Relaxed structures from a DFT study of the threading screw (c-type) dislocation in GaN (P63mc)

They can include metastable forms and reference structures, such as a clean host or a free molecule. Learned potentials proposed many of the starting structures, and made any amorphous part.

A clean dipole's atoms and cell (168 Ga and 168 N atoms), relaxed in r2SCAN:
336
Lattice="17.5781 -19.2567 2.5678 20.6375 19.2567 -2.5087 0 0 5.1837" pbc="T T T"
N 15.38 13.3 -1.39
N 16.967 10.535 -1.338
N 23.314 10.562 -1.304
N 24.896 13.327 -1.292
N 20.139 10.552 -1.242
N 18.546 13.313 -1.188
N 21.722 13.323 -1.161
N 23.292 16.092 -0.991
Ga 13.75 8.698 -0.916
Ga 26.522 8.726 -0.889
N 20.115 16.084 -0.946
Ga 15.347 11.452 -0.799
Ga 15.344 5.949 -0.657
Ga 24.922 5.986 -0.677
Ga 16.941 8.702 -0.682
Ga 23.33 8.727 -0.667
Ga 24.926 11.475 -0.733
Ga 20.135 8.717 -0.597
Ga 18.536 11.46 -0.618
Ga 21.731 11.469 -0.597
Ga 16.934 14.209 -0.571
Ga 18.541 5.963 -0.508
Ga 21.732 5.978 -0.511
Ga 20.127 14.212 -0.459
Ga 23.322 14.221 -0.51
N 4.249 3.24 -0.251
Ga 16.953 3.212 -0.326
Ga 20.143 3.225 -0.276
Ga 23.323 3.243 -0.341
Ga 18.516 16.956 -0.239
Ga 21.704 16.964 -0.225
Ga 12.198 0.46 0.02
Ga 15.384 0.466 -0.007
Ga 18.568 0.47 0.007
Ga 21.737 0.483 0.017
Ga 24.879 0.516 -0.004
N 32.809 3.207 0.002
N 7.495 3.229 0.058
N 9.264 0.387 0.234
Ga 2.633 2.287 0.231
Ga 23.384 -2.264 0.387
Ga 5.828 2.286 0.352
Ga 34.458 2.258 0.383
N 28.251 -3.169 0.49
Ga 13.826 -2.285 0.481
N 9.053 5.95 0.502
N 31.229 5.961 0.473
Ga 26.565 -2.237 0.623
Ga 31.254 2.235 0.644
N 29.581 3.203 0.642
N 10.62 8.704 0.696
N 29.657 8.727 0.734
Ga 24.982 -5.016 0.787
N 8.948 -3.148 0.775
N 10.739 3.213 0.808
Ga 32.87 5.012 0.848
N 7.43 -5.927 0.918
Ga 12.244 -5.025 0.907
Ga 10.634 -2.245 0.937
Ga 9.051 2.384 0.872
Ga 7.394 5.031 0.872
N 28.066 5.961 0.928
N 12.222 5.944 0.972
N 13.793 8.697 1.04
Ga 10.651 -7.773 1.139
Ga 26.569 -7.782 1.082
N 31.379 -3.166 1.149
N 26.487 8.729 1.067
Ga 28.152 -4.999 1.19
Ga 8.986 7.779 1.15
N 15.392 11.441 1.155
N 24.9 11.495 1.222
N 5.814 -3.165 1.315
N 26.495 3.173 1.34
Ga 29.713 5.015 1.31
N 15.372 5.92 1.3
N 24.903 5.954 1.278
N 16.965 8.687 1.272
N 23.314 8.72 1.287
N 18.554 11.464 1.336
Ga 29.74 -7.79 1.447
Ga 9.063 -4.986 1.361
N 13.8 3.136 1.439
Ga 10.583 5.023 1.391
N 18.552 5.933 1.447
N 21.73 5.947 1.444
N 20.139 8.706 1.357
N 21.726 11.48 1.356
N 16.977 14.226 1.383
N 23.309 14.251 1.445
Ga 7.478 -7.773 1.496
N 34.518 -3.17 1.52
Ga 29.735 -2.204 1.539
Ga 12.164 7.786 1.537
Ga 28.116 7.799 1.543
N 20.138 14.236 1.494
N 16.972 3.165 1.632
N 23.332 3.183 1.616
Ga 13.757 10.536 1.648
Ga 31.328 -5.035 1.686
N 7.162 -0.372 1.662
N 28.247 0.358 1.724
N 20.153 3.179 1.681
Ga 26.524 10.563 1.714
N 18.548 16.993 1.714
N 21.713 17.001 1.73
Ga 5.877 -5.032 1.783
N 4.164 -0.391 1.805
Ga 28.127 2.294 1.841
Ga 26.53 5.054 1.815
Ga 15.347 7.782 1.84
Ga 24.931 7.809 1.847
Ga 15.37 13.255 1.842
Ga 7.397 -2.254 1.888
N 1.022 -0.41 1.854
N 32.874 -0.375 1.871
N 36.065 -0.412 1.923
N 15.414 0.394 1.949
Ga 13.751 5.027 1.869
Ga 16.951 10.526 1.893
Ga 23.334 10.559 1.926
Ga 24.929 13.317 1.935
N 12.251 0.289 1.976
N 18.589 0.417 1.962
N 21.775 0.425 1.975
N 24.977 0.414 1.96
Ga 18.545 7.79 1.997
Ga 21.738 7.804 2.001
Ga 20.14 10.546 1.988
Ga 18.543 13.287 2.041
N 29.536 -0.283 2.054
Ga 12.23 2.218 2.054
Ga 16.949 5.041 2.098
Ga 23.337 5.059 2.084
Ga 21.734 13.301 2.068
N 18.61 -16.024 2.25
Ga 4.249 -2.281 2.187
Ga 32.901 -2.294 2.154
N 2.619 2.35 2.187
Ga 20.145 5.051 2.163
Ga 23.322 16.056 2.236
N 15.396 -16.032 2.304
N 17.017 -2.338 2.279
N 20.21 -2.327 2.263
N 23.414 -2.322 2.346
Ga 8.805 0.342 2.308
Ga 15.381 2.287 2.318
Ga 24.939 2.314 2.285
N 34.444 2.34 2.343
N 5.805 2.379 2.302
Ga 20.128 16.041 2.281
N 13.837 -2.363 2.433
Ga 18.563 2.299 2.398
Ga 21.751 2.308 2.398
N 17.001 -13.292 2.501
N 20.212 -13.285 2.51
N 18.614 -5.072 2.485
N 21.813 -5.063 2.536
N 18.608 -10.55 2.605
N 17.011 -7.815 2.629
N 20.214 -7.808 2.617
N 15.419 -5.082 2.584
N 26.648 -2.338 2.601
Ga 2.6 0.461 2.589
Ga 5.717 0.473 2.583
N 31.232 2.42 2.635
N 13.788 -13.296 2.652
N 23.426 -13.289 2.691
N 15.402 -10.556 2.683
N 21.816 -10.546 2.684
N 25.012 -5.049 2.743
Ga 17.006 -0.454 2.7
Ga 20.183 -0.446 2.704
Ga 23.372 -0.432 2.734
Ga 34.48 0.439 2.69
Ga 31.363 0.541 2.691
Ga 37.654 0.451 2.667
Ga 17.015 -16.976 2.801
N 13.812 -7.819 2.794
N 23.415 -7.8 2.757
Ga 13.846 -0.461 2.753
Ga 26.579 -0.426 2.758
N 8.965 2.269 2.828
N 7.423 5.06 2.826
N 32.848 5.075 2.804
N 25.017 -10.55 2.917
N 12.199 -10.542 2.908
N 12.232 -5.093 2.859
N 10.68 -2.423 2.897
N 26.604 -7.797 3.038
Ga 18.617 -3.202 2.979
Ga 21.804 -3.19 3.017
Ga 4.202 3.212 2.975
Ga 15.417 -14.231 3.124
Ga 18.607 -14.223 3.059
Ga 21.794 -14.221 3.146
N 10.61 -7.774 3.097
N 28.204 -5.062 3.149
Ga 15.444 -3.212 3.066
Ga 10.717 -0.536 3.106
N 9.033 7.767 3.108
Ga 17.016 -11.474 3.236
Ga 20.203 -11.467 3.239
Ga 17.028 -5.963 3.203
Ga 20.21 -5.952 3.183
Ga 25.004 -3.166 3.193
Ga 32.874 3.195 3.223
Ga 15.43 -8.723 3.34
Ga 18.614 -8.714 3.256
Ga 21.799 -8.707 3.323
Ga 23.393 -5.942 3.313
N 9.011 -4.993 3.322
Ga 7.378 3.179 3.27
N 29.633 5.031 3.271
Ga 13.827 -11.475 3.386
Ga 23.385 -11.468 3.402
N 29.787 -7.799 3.404
Ga 13.854 -5.977 3.382
Ga 12.302 -3.242 3.363
N 10.628 4.971 3.353
Ga 24.976 -8.711 3.539
N 7.434 -7.757 3.454
N 29.933 -2.484 3.482
N 12.205 7.753 3.495
N 28.069 7.793 3.5
Ga 12.239 -8.709 3.568
Ga 26.559 -5.95 3.609
N 31.418 -5.088 3.635
N 13.792 10.529 3.604
Ga 10.651 -11.472 3.679
Ga 10.656 -5.936 3.725
N 5.845 -4.982 3.742
Ga 28.195 -3.233 3.714
Ga 8.98 5.925 3.726
Ga 31.29 5.942 3.698
N 26.489 10.563 3.67
N 7.429 -2.173 3.847
N 27.956 2.252 3.796
N 13.796 4.985 3.826
N 26.462 5.041 3.77
N 15.377 7.763 3.796
N 24.896 7.802 3.801
Ga 9.064 -8.698 3.899
Ga 28.151 -8.714 3.871
Ga 29.629 3.209 3.879
Ga 10.573 8.7 3.924
Ga 29.75 -5.969 4.036
Ga 9.08 -3.167 3.979
N 12.242 2.176 3.999
Ga 10.566 3.137 4
N 23.305 5.039 4.037
N 18.554 7.779 3.951
N 21.725 7.795 3.954
Ga 29.703 8.717 3.961
Ga 7.478 -5.932 4.145
N 32.987 -2.267 4.102
N 4.255 -2.234 4.143
Ga 29.727 -0.704 4.128
N 16.967 5.011 4.052
N 20.14 5.027 4.117
N 24.872 2.283 4.236
Ga 12.154 5.931 4.199
Ga 28.107 5.97 4.157
N 15.383 2.246 4.272
Ga 31.392 -3.307 4.4
N 18.559 2.264 4.352
N 21.727 2.275 4.351
Ga 5.896 -3.177 4.539
N 2.644 0.501 4.541
N 5.848 0.534 4.516
N 31.308 0.409 4.646
N 34.493 0.48 4.643
N 37.672 0.49 4.621
Ga 26.505 3.254 4.567
Ga 34.523 -3.23 4.746
N 13.777 -0.51 4.709
N 16.978 -0.492 4.655
N 20.159 -0.483 4.658
N 23.315 -0.478 4.686
N 26.401 -0.478 4.718
Ga 13.743 3.199 4.661
N 17.005 -16.919 4.758
N 18.602 -3.228 4.934
Ga 7.506 -0.404 4.901
Ga 28.009 0.509 4.927
N 18.605 -14.176 5.013
N 15.394 -3.234 5.023
N 21.808 -3.222 4.974
Ga 4.257 -0.45 5.039
N 15.405 -14.183 5.079
N 21.802 -14.167 5.1
N 20.215 -5.964 5.137
Ga 1.056 -0.462 5.082
Ga 32.892 -0.506 5.083
Ga 36.085 -0.476 5.148
N 10.465 -0.407 5.087
N 17.007 -11.444 5.19
N 20.21 -11.439 5.192
N 18.612 -8.705 5.209
N 17.007 -5.969 5.158
N 25.02 -3.216 5.154
N 13.805 -11.446 5.341
N 15.406 -8.708 5.295
N 21.817 -8.704 5.277
N 13.797 -5.965 5.339
N 23.423 -5.962 5.27
N 12.168 -3.208 5.327
N 23.413 -11.449 5.357
Ga 15.416 -16.063 5.531
Ga 18.602 -16.052 5.478
N 12.2 -8.705 5.525
N 25.018 -8.716 5.496
Ga 17.008 -2.285 5.508
Ga 20.196 -2.28 5.491
N 10.608 -11.467 5.636
N 26.623 -5.956 5.568
Ga 17.012 -13.305 5.73
Ga 20.195 -13.296 5.738
N 10.591 -5.937 5.684
Ga 18.612 -5.036 5.715
Ga 18.608 -10.546 5.835
N 28.2 -8.727 5.828
Ga 20.206 -7.788 5.847
Ga 15.427 -5.04 5.814
Ga 21.8 -5.029 5.764
Ga 13.832 -13.305 5.879
Ga 23.378 -13.302 5.917
Ga 15.424 -10.55 5.912
Ga 21.794 -10.543 5.913
N 9.021 -8.702 5.856
Ga 17.019 -7.793 5.86
Ga 13.833 -7.794 6.024
Ga 23.392 -7.785 5.985
N 29.793 -5.953 5.993
Ga 24.98 -10.553 6.144
Ga 12.238 -10.548 6.135

A clean dipole's atoms and cell (168 Ga and 168 N atoms), relaxed in r2SCAN:
336
Lattice="17.4416 -19.3384 2.731 20.6544 19.3384 -2.7889 0 0 5.1837" pbc="T T T"
N 14.591 11.945 -1.702
N 27.235 11.988 -1.691
N 17.755 11.961 -1.479
N 24.077 11.996 -1.474
N 16.18 14.711 -1.464
Ga 11.371 10.108 -1.385
N 20.909 11.986 -1.402
N 19.323 14.764 -1.286
N 22.499 14.77 -1.27
Ga 14.551 10.113 -1.073
Ga 27.265 10.141 -1.108
Ga 25.677 7.379 -0.98
N 20.91 17.537 -1.02
Ga 16.137 7.359 -0.896
Ga 17.732 10.12 -0.863
Ga 24.088 10.144 -0.883
Ga 16.142 12.867 -0.911
Ga 25.687 12.908 -0.884
Ga 19.317 7.357 -0.762
Ga 22.497 7.374 -0.791
Ga 20.906 10.135 -0.798
Ga 19.315 12.898 -0.751
Ga 22.5 12.902 -0.744
Ga 17.713 4.592 -0.638
Ga 20.911 4.597 -0.596
Ga 17.714 15.653 -0.644
Ga 20.907 15.658 -0.554
N 32.077 2.081 -0.084
N 5.051 4.615 -0.127
N 33.595 4.691 0
Ga 14.544 -0.976 0.146
Ga 1.857 0.906 0.096
Ga 5.045 0.904 0.118
Ga 36.771 0.908 0.064
N 8.24 4.641 0.146
Ga 24.065 -0.968 0.189
Ga 33.599 0.969 0.176
N 9.903 1.957 0.2
Ga 8.242 0.981 0.287
N 30.384 4.685 0.406
N 9.823 7.382 0.413
Ga 27.112 -1.041 0.527
Ga 30.554 1.044 0.515
Ga 6.615 3.679 0.543
Ga 11.58 -1.049 0.553
N 11.425 4.647 0.634
N 11.411 10.132 0.57
N 28.86 -1.979 0.691
N 28.805 1.981 0.676
N 28.804 7.414 0.655
Ga 13.008 -3.785 0.835
Ga 25.608 -3.778 0.8
Ga 32.056 3.782 0.764
N 13.002 7.378 0.777
N 27.226 10.168 0.847
N 30.452 -4.661 0.91
N 27.212 4.664 0.875
Ga 8.191 6.452 0.86
N 14.583 10.136 0.882
Ga 9.768 3.717 0.96
N 25.635 7.4 0.974
N 16.162 12.913 1.045
Ga 27.222 -6.484 1.133
N 8.173 -4.594 1.084
N 9.826 -1.866 1.072
N 13.052 1.946 1.127
N 14.597 4.625 1.084
Ga 30.441 6.489 1.09
N 16.17 7.368 1.058
N 17.747 10.138 1.091
N 24.061 10.161 1.072
N 25.651 12.936 1.072
Ga 11.379 -6.46 1.192
N 24.043 4.627 1.216
Ga 11.364 6.468 1.243
N 19.32 7.35 1.193
N 22.472 7.378 1.163
N 20.898 10.147 1.156
N 19.321 12.924 1.203
N 22.485 12.925 1.21
Ga 28.795 -3.758 1.314
N 32.077 -1.929 1.282
Ga 11.393 1.048 1.34
N 25.588 1.928 1.264
Ga 28.868 3.763 1.286
N 17.73 4.563 1.32
Ga 28.853 9.236 1.312
N 17.734 15.703 1.314
Ga 9.785 -9.207 1.356
N 5.024 -4.559 1.394
N 20.901 4.569 1.362
Ga 12.96 9.214 1.38
N 20.905 15.691 1.401
Ga 30.4 -6.485 1.513
Ga 9.828 -3.693 1.517
Ga 30.39 -1.03 1.54
Ga 27.276 1.036 1.533
Ga 27.264 6.491 1.47
Ga 14.546 11.969 1.527
Ga 27.27 11.989 1.537
Ga 8.209 -6.445 1.612
N 6.65 -1.775 1.606
N 35.167 -1.796 1.648
N 16.122 1.78 1.56
N 22.494 1.79 1.619
Ga 12.956 3.764 1.582
Ga 14.552 6.47 1.61
Ga 16.141 9.212 1.648
Ga 25.674 9.233 1.601
N 3.45 -1.796 1.741
N 19.308 1.789 1.659
Ga 31.986 -3.749 1.788
Ga 25.677 3.753 1.753
Ga 17.723 6.437 1.827
Ga 24.08 6.476 1.755
Ga 19.317 9.204 1.784
Ga 22.493 9.223 1.768
Ga 17.726 11.971 1.751
Ga 20.903 11.98 1.827
Ga 24.089 11.988 1.754
Ga 16.126 14.732 1.767
Ga 20.908 6.442 1.876
Ga 19.306 14.743 1.941
Ga 6.647 -3.676 1.993
N 17.698 -0.972 2.028
N 20.909 -0.969 2.042
N 36.747 0.959 2.023
Ga 16.117 3.68 1.955
Ga 22.506 3.686 2.032
Ga 22.498 14.74 1.957
N 14.462 -0.995 2.106
N 24.135 -0.981 2.145
N 1.853 0.955 2.054
N 5.055 0.965 2.076
N 33.525 0.976 2.132
Ga 19.311 3.679 2.084
Ga 3.446 -3.678 2.189
Ga 8.272 -0.912 2.246
Ga 14.502 0.935 2.222
N 8.272 1.017 2.235
Ga 20.904 17.493 2.206
Ga 33.547 -0.944 2.308
Ga 24.113 0.945 2.296
N 16.101 -3.712 2.444
N 19.304 -3.712 2.36
N 22.506 -3.711 2.444
Ga 36.753 -0.929 2.434
Ga 17.706 0.928 2.389
Ga 20.905 0.93 2.412
N 19.299 -14.729 2.518
Ga 1.853 -0.929 2.493
Ga 5.054 -0.929 2.45
N 6.646 3.702 2.497
N 16.108 -14.715 2.575
N 17.708 -6.458 2.602
N 20.899 -6.46 2.6
N 17.707 -11.97 2.667
N 20.894 -11.974 2.676
N 19.301 -9.215 2.675
N 25.714 -3.689 2.736
N 31.945 3.686 2.7
N 24.08 -11.964 2.839
N 14.526 -11.939 2.807
N 16.118 -9.207 2.751
N 22.487 -9.216 2.755
N 14.517 -6.456 2.781
N 24.088 -6.46 2.765
N 12.891 -3.703 2.767
Ga 16.098 -1.812 2.821
Ga 19.302 -1.823 2.777
Ga 22.501 -1.814 2.841
Ga 3.448 1.822 2.79
Ga 35.158 1.817 2.813
N 8.236 6.439 2.815
Ga 6.636 1.807 2.899
N 9.847 3.679 2.917
N 12.925 -9.19 2.98
N 25.673 -9.211 2.981
N 30.388 6.448 3.045
N 9.824 9.186 3.003
Ga 17.707 -15.671 3.098
Ga 20.885 -15.674 3.109
N 11.331 -11.928 3.087
N 11.325 -6.423 3.149
N 27.271 -6.447 3.088
Ga 17.713 -4.585 3.101
Ga 20.894 -4.587 3.101
Ga 5.029 4.583 3.1
Ga 14.533 -15.65 3.219
Ga 12.883 -1.798 3.152
Ga 25.686 -1.788 3.173
Ga 31.975 1.79 3.154
N 28.795 3.641 3.245
Ga 33.591 4.591 3.235
N 11.417 6.426 3.2
Ga 16.126 -12.897 3.322
Ga 19.297 -12.909 3.259
Ga 22.467 -12.905 3.346
Ga 17.717 -10.135 3.336
Ga 20.883 -10.137 3.34
N 9.743 -9.176 3.312
Ga 16.135 -7.359 3.349
Ga 19.302 -7.36 3.262
Ga 22.471 -7.364 3.344
Ga 14.538 -4.587 3.304
Ga 24.07 -4.59 3.287
N 28.866 -3.64 3.272
N 11.408 0.763 3.323
N 13.002 9.183 3.335
N 28.81 9.214 3.267
Ga 9.787 1.83 3.431
Ga 8.196 4.588 3.375
N 27.225 6.438 3.427
Ga 12.968 -12.855 3.533
Ga 14.549 -10.116 3.484
Ga 24.051 -10.132 3.496
N 30.439 -6.433 3.47
N 9.723 -3.614 3.489
N 30.464 -0.818 3.482
N 27.196 0.82 3.478
N 12.996 3.627 3.546
Ga 12.961 -7.353 3.606
Ga 25.641 -7.367 3.582
N 8.16 -6.404 3.57
Ga 30.432 4.601 3.642
N 14.582 6.412 3.567
Ga 9.782 7.355 3.643
N 16.169 9.185 3.603
N 25.648 9.215 3.556
Ga 27.229 -4.597 3.677
N 32.018 -3.641 3.75
N 11.315 -0.673 3.657
N 27.264 -0.65 3.719
N 30.396 0.653 3.713
N 25.646 3.644 3.716
N 24.065 6.431 3.711
N 19.33 9.189 3.739
N 22.489 9.209 3.723
Ga 11.373 -10.108 3.764
Ga 27.223 -10.127 3.779
Ga 11.376 -4.586 3.774
N 17.742 6.406 3.783
N 20.908 6.415 3.832
Ga 28.811 -7.371 3.925
Ga 28.887 -1.814 3.928
Ga 28.774 1.818 3.915
N 16.148 3.624 3.914
Ga 11.364 4.602 3.866
Ga 28.852 7.377 3.885
Ga 9.791 -7.352 3.983
N 6.586 -3.624 3.953
N 19.319 3.642 4.039
N 22.49 3.635 3.99
Ga 12.958 7.36 4.006
Ga 30.39 -4.607 4.143
N 3.421 -3.644 4.144
Ga 27.272 4.613 4.107
N 8.12 -0.798 4.239
N 14.549 0.814 4.201
Ga 8.214 -4.6 4.314
Ga 9.684 -1.845 4.3
N 33.602 -0.817 4.287
N 24.06 0.82 4.275
N 17.718 0.881 4.346
Ga 14.532 4.599 4.315
N 1.841 -0.89 4.448
N 5.011 -0.879 4.406
N 36.76 -0.884 4.39
N 20.899 0.883 4.369
Ga 12.921 1.822 4.351
Ga 24.094 4.611 4.446
Ga 32.003 -1.831 4.517
Ga 25.659 1.835 4.498
Ga 5.037 -4.592 4.62
N 19.306 -1.868 4.735
N 3.457 1.861 4.747
N 16.131 -1.89 4.781
N 22.482 -1.887 4.8
Ga 6.628 -1.836 4.828
Ga 16.088 1.828 4.781
Ga 22.514 1.834 4.841
N 35.181 1.887 4.77
Ga 35.145 -1.832 4.872
Ga 19.305 1.846 4.882
N 6.658 1.884 4.86
Ga 3.439 -1.846 4.966
N 17.696 -15.636 5.054
N 20.893 -15.637 5.064
N 17.711 -4.626 5.058
N 20.898 -4.627 5.058
N 13.027 -2.109 5.097
N 25.59 -2.081 5.12
N 14.497 -15.633 5.176
N 19.297 -12.892 5.212
N 19.302 -7.381 5.216
N 24.066 -4.69 5.237
N 16.105 -12.886 5.276
N 22.487 -12.892 5.299
N 17.709 -10.141 5.289
N 20.89 -10.143 5.293
N 16.125 -7.398 5.301
N 22.48 -7.402 5.297
N 14.542 -4.691 5.253
Ga 17.716 -0.904 5.251
Ga 20.892 -0.905 5.265
N 14.517 -10.131 5.438
Ga 17.699 -17.513 5.519
N 12.915 -12.882 5.486
N 24.08 -10.147 5.45
N 25.675 -7.407 5.536
N 12.92 -7.386 5.561
N 27.279 -4.682 5.626
Ga 19.304 -3.667 5.587
Ga 19.294 -14.755 5.746
N 11.329 -10.128 5.718
N 11.31 -4.65 5.723
Ga 16.134 -3.685 5.672
Ga 22.475 -3.686 5.671
Ga 16.113 -14.751 5.803
Ga 17.72 -6.44 5.831
Ga 20.886 -6.442 5.829
Ga 17.712 -11.986 5.897
Ga 20.88 -11.987 5.906
Ga 19.3 -9.212 5.905
N 9.738 -7.373 5.937
N 28.86 -7.407 5.879
Ga 14.539 -11.978 6.037
Ga 16.137 -9.22 5.982
Ga 22.463 -9.224 5.986
Ga 14.565 -6.479 6.013
Ga 24.042 -6.481 5.996
Ga 24.051 -11.987 6.068
Ga 12.96 -9.213 6.209
Ga 25.637 -9.228 6.211
Ga 11.367 -11.97 6.316
N 17.704 -17.476 7.476
